Relaxed structures from a DFT study of As on In's site in InP (F-43m)

They can include metastable forms and reference structures, such as a clean host or a free molecule. Learned potentials proposed many of the starting structures, and made any amorphous part.

The perfect supercell (128 In and 128 P atoms), relaxed in HSE06:
256
Lattice="-11.8044 11.8044 11.8044 11.8044 -11.8044 11.8044 11.8044 11.8044 -11.8044" pbc="T T T"
In 11.804 8.853 -8.853
In 8.853 11.804 -8.853
P 7.377 7.378 -7.377
P 13.279 7.378 -7.377
P 10.328 10.329 -7.377
P 7.377 13.28 -7.377
In 5.902 5.902 -5.902
In 11.804 5.902 -5.902
In 8.853 8.853 -5.902
In 5.902 11.804 -5.902
P 7.377 4.427 -4.426
P 13.279 4.427 -4.426
P 4.426 7.378 -4.426
P 10.328 7.378 -4.426
P 7.377 10.329 -4.426
P 4.426 13.28 -4.426
In 5.902 2.951 -2.951
In 11.804 2.951 -2.951
In 17.706 2.951 -2.951
In 2.951 5.902 -2.951
In 8.853 5.902 -2.951
In 14.755 5.902 -2.951
In 5.902 8.853 -2.951
In 11.804 8.853 -2.951
In 2.95 11.804 -2.951
In 8.853 11.804 -2.951
In 5.902 14.755 -2.951
In 2.951 17.707 -2.951
P 1.475 1.476 -1.475
P 7.377 1.476 -1.475
P 13.279 1.476 -1.475
P 19.181 1.476 -1.475
P 4.426 4.427 -1.475
P 10.328 4.427 -1.475
P 16.23 4.427 -1.475
P 1.475 7.378 -1.475
P 7.377 7.378 -1.475
P 13.279 7.378 -1.475
P 4.426 10.329 -1.475
P 10.328 10.329 -1.475
P 1.475 13.28 -1.475
P 7.377 13.28 -1.475
P 4.426 16.231 -1.475
P 1.475 19.182 -1.475
In -0.001 0 0
In 5.902 0 0
In 11.804 0 0
In 17.706 0 0
In 2.95 2.951 0
In 8.853 2.951 0
In 14.755 2.951 0
In -0.001 5.902 0
In 5.902 5.902 0
In 11.804 5.902 0
In 2.95 8.853 0
In 8.853 8.853 0
In -0.001 11.804 0
In 5.902 11.804 0
In 2.95 14.755 0
In -0.001 17.707 0
P 1.475 -1.476 1.476
P 7.377 -1.476 1.476
P 13.279 -1.476 1.476
P 19.181 -1.476 1.476
P -1.476 1.476 1.476
P 4.426 1.476 1.476
P 10.328 1.476 1.476
P 16.23 1.476 1.476
P 1.475 4.427 1.476
P 7.377 4.427 1.476
P 13.279 4.427 1.476
P -1.476 7.378 1.476
P 4.426 7.378 1.476
P 10.328 7.378 1.476
P 1.475 10.329 1.476
P 7.377 10.329 1.476
P -1.476 13.28 1.476
P 4.426 13.28 1.476
P 1.475 16.231 1.476
P -1.476 19.182 1.476
In 5.902 -2.951 2.951
In 11.804 -2.951 2.951
In 17.706 -2.951 2.951
In 2.95 0 2.951
In 8.853 0 2.951
In 14.755 0 2.951
In -0.001 2.951 2.951
In 5.902 2.951 2.951
In 11.804 2.951 2.951
In 17.706 2.951 2.951
In -2.952 5.902 2.951
In 2.95 5.902 2.951
In 8.853 5.902 2.951
In 14.755 5.902 2.951
In -0.001 8.853 2.951
In 5.902 8.853 2.951
In 11.804 8.853 2.951
In -2.952 11.804 2.951
In 2.95 11.804 2.951
In 8.853 11.804 2.951
In -0.001 14.755 2.951
In 5.902 14.755 2.951
In -2.952 17.707 2.951
In 2.951 17.707 2.951
P 7.377 -4.427 4.427
P 13.279 -4.427 4.427
P 4.426 -1.476 4.427
P 10.328 -1.476 4.427
P 16.23 -1.476 4.427
P 1.475 1.476 4.427
P 7.377 1.476 4.427
P 13.279 1.476 4.427
P -1.476 4.427 4.427
P 4.426 4.427 4.427
P 10.328 4.427 4.427
P 16.23 4.427 4.427
P -4.427 7.378 4.427
P 1.475 7.378 4.427
P 7.377 7.378 4.427
P 13.279 7.378 4.427
P -1.476 10.329 4.427
P 4.426 10.329 4.427
P 10.328 10.329 4.427
P -4.427 13.28 4.427
P 1.475 13.28 4.427
P 7.377 13.28 4.427
P -1.476 16.231 4.427
P 4.426 16.231 4.427
In 5.902 -5.902 5.902
In 11.804 -5.902 5.902
In 2.951 -2.951 5.902
In 8.853 -2.951 5.902
In 14.755 -2.951 5.902
In -0.001 0 5.902
In 5.902 0 5.902
In 11.804 0 5.902
In -2.952 2.951 5.902
In 2.951 2.951 5.902
In 8.853 2.951 5.902
In 14.755 2.951 5.902
In -5.903 5.902 5.902
In -0.001 5.902 5.902
In 5.902 5.902 5.902
In 11.804 5.902 5.902
In -2.952 8.853 5.902
In 2.95 8.853 5.902
In 8.853 8.853 5.902
In -5.903 11.804 5.902
In -0.001 11.804 5.902
In 5.902 11.804 5.902
In -2.952 14.755 5.902
In 2.95 14.755 5.902
P 7.377 -7.378 7.378
P 13.279 -7.378 7.378
P 4.426 -4.427 7.378
P 10.328 -4.427 7.378
P 1.475 -1.476 7.378
P 7.377 -1.476 7.378
P 13.279 -1.476 7.378
P -1.476 1.476 7.378
P 4.426 1.476 7.378
P 10.328 1.476 7.378
P -4.427 4.427 7.378
P 1.475 4.427 7.378
P 7.377 4.427 7.378
P 13.279 4.427 7.378
P -7.378 7.378 7.378
P -1.476 7.378 7.378
P 4.426 7.378 7.378
P 10.328 7.378 7.378
P -4.427 10.329 7.378
P 1.475 10.329 7.378
P 7.377 10.329 7.378
P -7.378 13.28 7.378
P -1.476 13.28 7.378
P 4.426 13.28 7.378
In 11.804 -8.853 8.854
In 8.853 -5.902 8.854
In 5.902 -2.951 8.854
In 11.804 -2.951 8.853
In 2.95 0 8.854
In 8.853 0 8.853
In -0.001 2.951 8.853
In 5.902 2.951 8.853
In 11.804 2.951 8.853
In -2.952 5.902 8.854
In 2.951 5.902 8.853
In 8.853 5.902 8.853
In -5.903 8.853 8.854
In -0.001 8.853 8.853
In 5.902 8.853 8.853
In 11.804 8.853 8.854
In -8.854 11.804 8.854
In -2.952 11.804 8.854
In 2.951 11.804 8.854
In 8.853 11.804 8.854
P 10.328 -7.378 10.329
P 7.377 -4.427 10.329
P 4.426 -1.476 10.329
P 10.328 -1.476 10.329
P 1.475 1.476 10.329
P 7.377 1.476 10.329
P -1.476 4.427 10.329
P 4.426 4.427 10.329
P 10.328 4.427 10.329
P -4.427 7.378 10.329
P 1.475 7.378 10.329
P 7.377 7.378 10.329
P -7.378 10.329 10.329
P -1.476 10.329 10.329
P 4.426 10.329 10.329
P 10.328 10.329 10.329
In 8.853 -8.853 11.805
In 5.902 -5.902 11.805
In 2.951 -2.951 11.805
In 8.853 -2.951 11.805
In -0.001 0 11.805
In 5.902 0 11.805
In -2.952 2.951 11.805
In 2.951 2.951 11.805
In 8.853 2.951 11.805
In -5.903 5.902 11.805
In -0.001 5.902 11.805
In 5.902 5.902 11.805
In -8.854 8.853 11.805
In -2.952 8.853 11.805
In 2.951 8.853 11.805
In 8.853 8.853 11.805
P 7.377 -7.378 13.28
P 4.426 -4.427 13.28
P 1.475 -1.476 13.28
P 7.377 -1.476 13.28
P -1.476 1.476 13.28
P 4.426 1.476 13.28
P -4.427 4.427 13.28
P 1.475 4.427 13.28
P 7.377 4.427 13.28
P -7.378 7.378 13.28
P -1.476 7.378 13.28
P 4.426 7.378 13.28
In 5.902 -2.951 14.756
In 2.95 0 14.756
In -0.001 2.951 14.756
In 5.902 2.951 14.756
In -2.952 5.902 14.756
In 2.951 5.902 14.756
P 4.426 -1.476 16.231
P 1.475 1.476 16.231
P -1.476 4.427 16.231
P 4.426 4.427 16.231
In 2.95 -2.951 17.707
In -0.001 0 17.707
In -2.952 2.951 17.707
In 2.95 2.951 17.707
P 1.475 -1.476 19.182
P -1.476 1.476 19.182

A periodic cell (1 As, 127 In and 128 P atoms, charge +2), relaxed in HSE06:
256
Lattice="-11.8044 11.8044 11.8044 11.8044 -11.8044 11.8044 11.8044 11.8044 -11.8044" pbc="T T T"
In 8.885 11.804 -8.853
P 13.282 7.376 -7.376
P 10.339 10.327 -7.376
P 7.401 13.279 -7.377
In 11.799 5.908 -5.906
In 17.702 5.896 -5.898
In 14.755 8.844 -5.893
In 8.853 8.861 -5.911
P 7.341 10.332 -4.462
P 7.37 4.435 -4.433
P 13.279 4.429 -4.431
P 19.175 4.42 -4.418
P 10.319 7.384 -4.433
P 16.23 7.363 -4.412
P 4.426 13.28 -4.402
In 5.897 2.955 -2.957
In 8.844 5.91 -2.959
In 5.893 8.861 -2.951
In 11.799 8.857 -2.957
In 8.837 11.808 -2.967
In 14.75 5.887 -2.936
In 2.95 11.804 -2.918
In 5.917 14.771 -2.93
P 1.477 1.477 -1.477
P 4.425 4.441 -1.49
P 10.323 4.432 -1.481
P 1.475 7.374 -1.471
P 7.37 7.384 -1.484
P 13.279 7.381 -1.478
P 4.427 10.327 -1.465
P 10.314 10.329 -1.49
P 1.473 13.281 -1.465
P 7.38 13.279 -1.471
P 4.426 16.234 -1.471
P 19.146 1.471 -1.44
P 16.226 4.391 -1.44
In 5.891 0.003 -0.003
In 11.805 0.065 0.002
In 14.69 2.949 0.002
In 20.657 2.942 0.009
In 2.951 2.96 -0.009
In 8.832 2.967 -0.016
In -0.005 5.896 0.004
In 5.897 5.908 -0.004
In 11.788 5.922 -0.016
In 17.697 5.902 0.009
In 2.947 8.85 0.01
In 8.846 8.857 -0.004
In -0.003 11.801 0.01
In 5.904 11.807 0.01
In 11.794 11.804 -0.009
In 2.954 14.758 0.01
In 0.003 17.7 -0.004
In 2.95 20.648 -0.009
P 19.206 -1.476 1.475
P -1.466 1.477 1.474
P 4.421 1.48 1.471
P 10.303 1.476 1.476
P 1.477 4.427 1.474
P 7.373 4.429 1.476
P 19.145 4.39 1.48
P 13.279 4.451 1.475
P 4.427 7.376 1.478
P 10.325 7.382 1.476
P 1.47 10.324 1.481
P 7.378 10.327 1.478
P -1.478 13.281 1.478
P 4.43 13.284 1.481
P 10.327 13.277 1.474
P 1.473 16.232 1.478
P -1.472 19.179 1.476
P 4.424 19.181 1.474
P 13.385 -1.369 1.582
P 16.124 1.369 1.582
In 11.805 2.949 2.886
In 5.891 2.953 2.948
In 8.868 5.887 2.947
In 11.801 8.863 2.948
In 0.01 20.655 2.948
In 5.891 -2.954 2.954
In 11.806 -2.949 3.016
In 2.95 0 2.951
In 8.82 0 2.951
As 14.755 0 2.95
In 17.703 2.948 3.016
In 0.009 2.953 2.954
In 2.95 5.902 2.951
In 14.755 5.934 2.951
In -0.01 8.844 2.951
In 5.91 8.844 2.951
In -2.952 11.804 2.951
In 2.95 11.804 2.951
In 8.853 11.804 2.951
In -0.01 14.764 2.951
In 5.91 14.764 2.951
In 2.95 17.706 2.951
P 16.123 -1.369 4.319
P 13.386 1.369 4.32
P 19.146 -4.391 4.422
P 4.421 -1.48 4.431
P 10.303 -1.476 4.427
P 1.48 1.48 4.431
P 7.366 1.477 4.428
P -1.472 4.429 4.426
P 4.424 4.428 4.428
P 10.363 4.391 4.423
P 16.23 4.45 4.427
P -4.425 7.381 4.426
P 1.473 7.376 4.424
P 7.391 7.363 4.426
P 13.278 7.388 4.428
P -1.478 10.327 4.424
P 4.43 10.324 4.421
P 10.327 10.331 4.428
P -4.426 13.277 4.428
P 1.47 13.284 4.421
P 7.378 13.281 4.424
P -1.491 16.245 4.426
P 4.427 16.232 4.424
In 8.832 -2.967 5.918
In 14.69 -2.949 5.9
In 11.806 -0.065 5.9
In 0.01 0.003 5.905
In 5.891 -0.004 5.905
In 17.703 0.064 5.9
In 8.852 2.942 5.894
In 14.819 2.948 5.9
In -2.931 2.966 5.918
In 2.95 2.96 5.911
In -5.888 5.922 5.918
In 0.003 5.908 5.906
In 5.906 5.896 5.898
In 11.812 5.902 5.894
In 8.859 8.849 5.898
In -2.946 8.857 5.906
In 2.953 8.85 5.892
In -5.894 11.804 5.911
In -0.003 11.807 5.892
In 5.904 11.801 5.892
In 11.795 11.805 5.911
In -2.958 14.76 5.898
In 2.947 14.758 5.892
In 8.846 14.751 5.906
P 16.226 -4.391 7.342
P 10.364 1.471 7.342
P 13.283 4.391 7.342
P 13.279 -7.382 7.38
P 10.322 -4.433 7.383
P 1.477 -1.477 7.379
P 7.373 -1.476 7.381
P 13.279 -1.476 7.402
P -1.472 1.475 7.381
P 4.424 1.477 7.379
P -4.422 4.432 7.383
P 1.475 4.441 7.392
P 7.385 4.42 7.371
P -7.379 7.382 7.38
P -1.47 7.384 7.386
P 4.426 7.375 7.374
P 10.334 7.369 7.371
P -4.413 10.329 7.392
P 1.473 10.327 7.367
P 7.38 10.329 7.373
P -7.377 13.277 7.379
P -1.479 13.279 7.373
P 4.427 13.281 7.367
P 10.314 13.279 7.392
In 14.75 -5.887 8.838
In 8.868 -0.005 8.838
In 5.906 2.947 8.847
In 8.861 5.894 8.845
In 14.759 5.887 8.838
In 5.917 8.837 8.833
In 11.808 8.849 8.847
In 2.95 11.804 8.821
In -0.017 14.771 8.832
In 11.799 -8.857 8.86
In 8.844 -5.911 8.862
In 5.898 -2.956 8.86
In 11.788 -2.967 8.874
In 2.95 0 8.853
In 11.812 2.942 8.853
In 0.003 2.955 8.859
In -2.944 5.91 8.861
In 2.955 5.917 8.869
In -5.899 8.857 8.859
In 0.008 8.862 8.853
In -8.854 11.804 8.853
In -2.937 11.809 8.868
In 8.837 11.8 8.869
In 5.893 14.747 8.853
P 10.319 -7.384 10.335
P 7.37 -4.436 10.335
P 4.427 -1.474 10.328
P 10.325 -1.476 10.333
P 1.473 1.473 10.328
P 7.391 1.475 10.314
P -1.47 4.435 10.335
P 4.425 4.422 10.326
P 10.334 4.42 10.32
P -4.419 7.384 10.335
P 7.382 7.372 10.323
P 13.28 7.363 10.314
P -7.381 10.327 10.328
P 4.426 10.328 10.304
P 10.332 10.329 10.326
P -4.432 13.279 10.326
P 1.474 13.28 10.304
P 1.479 7.413 10.364
P -1.441 10.333 10.364
In 8.846 -2.956 11.808
In 2.947 -2.941 11.802
In 5.91 0 11.795
In 2.954 2.941 11.802
In 8.859 2.947 11.8
In -2.946 2.955 11.808
In -5.899 5.908 11.808
In 0.008 5.902 11.813
In 5.917 5.881 11.789
In 8.873 8.837 11.788
In -2.952 8.862 11.813
In 3.015 8.855 11.807
In 5.899 11.739 11.807
In -11.795 11.801 11.802
P 4.427 -4.416 13.279
P 10.313 -4.442 13.281
P 1.47 -1.471 13.275
P 7.378 -1.474 13.279
P 4.43 1.47 13.275
P -4.413 4.441 13.28
P 1.473 4.416 13.278
P 7.38 4.422 13.28
P -1.441 7.413 13.284
P 4.426 7.353 13.28
P -10.324 10.324 13.275
P -4.438 10.327 13.279
In 5.899 8.855 14.691
In 8.837 -5.918 14.76
In 5.904 -2.941 14.759
In 2.95 0 14.755
In -0.003 2.941 14.759
In 5.904 2.941 14.752
In -2.937 5.917 14.76
In 2.95 5.869 14.755
In 8.837 5.917 14.751
P 4.43 -1.471 16.235
P 1.47 1.47 16.235
P -1.479 4.422 16.231
P 4.427 4.416 16.232
P -4.432 7.375 16.231
P 1.474 7.353 16.231
In 2.954 -2.941 17.709
In 2.947 2.941 17.709
In -0.017 5.881 17.722
In 5.893 5.902 17.698
P 1.473 -1.473 19.183

A periodic cell (1 As, 127 In and 128 P atoms, charge +1, net moment 1 μB), relaxed in HSE06:
256
Lattice="-11.8044 11.8044 11.8044 11.8044 -11.8044 11.8044 11.8044 11.8044 -11.8044" pbc="T T T"
In 8.87 11.804 -8.854
P 13.28 7.377 -7.377
P 10.333 10.328 -7.377
P 7.389 13.279 -7.378
In 11.802 5.905 -5.904
In 17.704 5.899 -5.9
In 14.755 8.849 -5.898
In 8.852 8.857 -5.907
P 7.374 4.431 -4.43
P 13.279 4.428 -4.429
P 19.178 4.423 -4.423
P 10.324 7.381 -4.43
P 16.23 7.37 -4.42
P 7.359 10.331 -4.444
P 4.426 13.279 -4.415
In 5.9 2.953 -2.954
In 8.848 5.906 -2.955
In 5.897 8.857 -2.952
In 11.802 8.855 -2.954
In 8.845 11.806 -2.959
In 14.753 5.894 -2.944
In 2.95 11.804 -2.934
In 5.909 14.763 -2.941
P 1.476 1.476 -1.477
P 7.375 1.475 -1.477
P 19.163 1.473 -1.457
P 4.426 4.433 -1.483
P 10.326 4.429 -1.478
P 16.228 4.408 -1.457
P 1.475 7.376 -1.474
P 7.374 7.381 -1.48
P 13.279 7.379 -1.477
P 4.427 10.328 -1.471
P 10.321 10.329 -1.483
P 1.474 13.281 -1.471
P 7.378 13.279 -1.474
P 4.426 16.232 -1.474
In 5.896 0.001 -0.002
In 11.805 0.032 0.002
In 14.721 2.949 0.002
In 20.656 2.947 0.004
In 2.951 2.955 -0.005
In 8.842 2.959 -0.008
In -0.003 5.899 0.001
In 5.9 5.905 -0.002
In 11.796 5.912 -0.008
In 17.701 5.902 0.004
In 2.949 8.852 0.005
In 8.85 8.855 -0.002
In -0.002 11.803 0.005
In 5.903 11.806 0.005
In 11.799 11.804 -0.005
In 2.952 14.757 0.005
In 0.001 17.703 -0.002
In 2.95 20.653 -0.005
P 7.372 -1.477 1.474
P 19.193 -1.476 1.476
P 13.33 -1.424 1.525
P 16.179 1.425 1.526
P -1.471 1.476 1.474
P 4.423 1.477 1.473
P 10.316 1.475 1.476
P 1.476 4.427 1.474
P 7.375 4.428 1.475
P 13.279 4.439 1.476
P 19.163 4.408 1.478
P 4.427 7.377 1.476
P 10.327 7.379 1.475
P 1.473 10.326 1.478
P 7.378 10.328 1.476
P -1.477 13.281 1.476
P 4.428 13.282 1.478
P 10.327 13.279 1.474
P 1.474 16.231 1.476
P -1.475 19.181 1.475
P 4.425 19.181 1.474
In 11.805 2.949 2.918
In 5.896 2.952 2.949
In 8.86 5.894 2.949
In 11.802 8.858 2.949
In 0.004 20.656 2.949
In 5.896 -2.953 2.952
In 11.807 -2.948 2.983
In 2.95 0 2.951
In 8.835 0 2.951
As 14.755 0 2.951
In 17.703 2.949 2.984
In 0.004 2.952 2.952
In 2.95 5.902 2.951
In 14.755 5.919 2.951
In -0.005 8.849 2.95
In 5.906 8.849 2.951
In -2.952 11.804 2.951
In 2.95 11.804 2.951
In 8.852 11.804 2.951
In -0.005 14.76 2.951
In 5.906 14.76 2.95
In 2.95 17.706 2.951
P 7.375 -4.428 4.426
P 19.164 -4.409 4.424
P 4.423 -1.478 4.428
P 10.316 -1.475 4.426
P 16.181 -1.426 4.377
P 13.33 1.426 4.375
P 1.477 1.477 4.428
P 7.372 1.476 4.427
P -1.474 4.428 4.426
P 4.425 4.427 4.427
P 10.346 4.408 4.424
P 16.23 4.439 4.426
P -4.426 7.379 4.426
P 1.474 7.377 4.425
P 7.384 7.371 4.426
P 13.278 7.383 4.427
P -1.477 10.328 4.425
P 4.428 10.327 4.424
P 10.327 10.33 4.427
P -4.427 13.279 4.427
P 1.473 13.282 4.424
P 7.378 13.281 4.425
P -1.483 16.238 4.426
P 4.427 16.231 4.425
In 8.843 -2.959 5.909
In 14.723 -2.949 5.899
In 0.004 0.001 5.903
In 5.896 -0.002 5.903
In 11.807 -0.033 5.899
In 17.704 0.032 5.9
In 8.853 2.947 5.898
In 14.787 2.949 5.9
In -2.942 2.959 5.91
In 2.95 2.955 5.906
In -5.895 5.912 5.91
In 0.001 5.905 5.904
In 5.904 5.899 5.9
In 11.808 5.902 5.898
In -2.949 8.855 5.904
In 2.952 8.852 5.897
In 8.855 8.851 5.9
In -5.899 11.804 5.906
In -0.002 11.806 5.897
In 5.903 11.803 5.897
In 11.799 11.804 5.906
In -2.955 14.757 5.9
In 2.949 14.757 5.897
In 8.85 14.753 5.904
P 13.279 -7.38 7.379
P 10.326 -4.429 7.38
P 16.228 -4.409 7.359
P 1.476 -1.477 7.378
P 7.375 -1.476 7.379
P 13.28 -1.475 7.389
P -1.474 1.475 7.379
P 4.425 1.476 7.378
P 10.347 1.473 7.359
P -4.425 4.429 7.38
P 1.475 4.433 7.384
P 7.381 4.423 7.374
P 13.281 4.408 7.359
P -7.379 7.379 7.379
P -1.473 7.381 7.382
P 4.426 7.376 7.376
P 10.331 7.373 7.374
P -4.421 10.329 7.384
P 1.474 10.328 7.372
P 7.378 10.329 7.376
P -7.378 13.279 7.378
P -1.478 13.279 7.376
P 4.427 13.281 7.372
P 10.321 13.279 7.385
In 14.753 -5.895 8.845
In 8.861 -0.002 8.845
In 8.856 5.898 8.849
In 14.757 5.894 8.845
In 5.909 8.845 8.843
In 2.95 11.804 8.836
In -0.009 14.763 8.843
In 11.801 -8.855 8.856
In 8.848 -5.906 8.857
In 5.9 -2.953 8.856
In 11.796 -2.959 8.863
In 2.95 0 8.853
In 5.904 2.949 8.85
In 11.808 2.947 8.852
In 0.001 2.953 8.856
In -2.948 5.906 8.857
In 2.952 5.91 8.861
In -5.901 8.855 8.856
In 0.004 8.857 8.853
In 11.805 8.851 8.85
In -8.854 11.804 8.853
In -2.944 11.806 8.861
In 8.844 11.802 8.861
In 5.897 14.751 8.853
P 10.324 -7.381 10.332
P 7.374 -4.431 10.332
P 4.427 -1.475 10.328
P 10.327 -1.475 10.33
P 1.474 1.474 10.328
P 7.384 1.475 10.321
P -1.473 4.431 10.332
P 4.426 4.425 10.327
P 10.331 4.423 10.324
P -4.423 7.381 10.332
P 1.477 7.396 10.347
P 7.379 7.375 10.326
P 13.279 7.371 10.321
P -7.38 10.328 10.328
P -1.458 10.331 10.346
P 4.425 10.329 10.316
P 10.33 10.329 10.327
P 1.475 13.279 10.316
In 8.85 -2.953 11.806
In 2.949 -2.946 11.803
In 5.906 0 11.8
In 2.952 2.946 11.803
In 8.855 2.949 11.802
In -2.949 2.953 11.806
In -5.901 5.905 11.806
In 0.003 5.902 11.808
In 5.909 5.892 11.796
In 8.863 8.845 11.796
In -2.951 8.857 11.808
In 2.983 8.856 11.807
In -11.8 11.803 11.803
In 5.899 11.771 11.807
P 4.427 -4.421 13.279
P 10.321 -4.434 13.28
P 1.473 -1.473 13.278
P 7.378 -1.475 13.279
P 4.428 1.473 13.278
P -4.42 4.434 13.28
P 1.474 4.421 13.279
P 7.378 4.425 13.28
P -1.458 7.396 13.282
P 4.426 7.366 13.28
P -10.327 10.327 13.277
In 5.899 8.855 14.723
In 8.845 -5.91 14.757
In 5.903 -2.946 14.757
In 2.95 0 14.755
In -0.002 2.946 14.757
In 5.903 2.946 14.754
In -2.944 5.91 14.757
In 2.95 5.885 14.755
In 8.845 5.91 14.753
P 4.428 -1.473 16.233
P 1.473 1.473 16.233
P -1.478 4.425 16.231
P 4.427 4.421 16.232
P 1.475 7.366 16.23
In 2.952 -2.946 17.708
In 2.949 2.946 17.708
In -0.008 5.892 17.714
In 5.897 5.902 17.702
P 1.474 -1.475 19.182
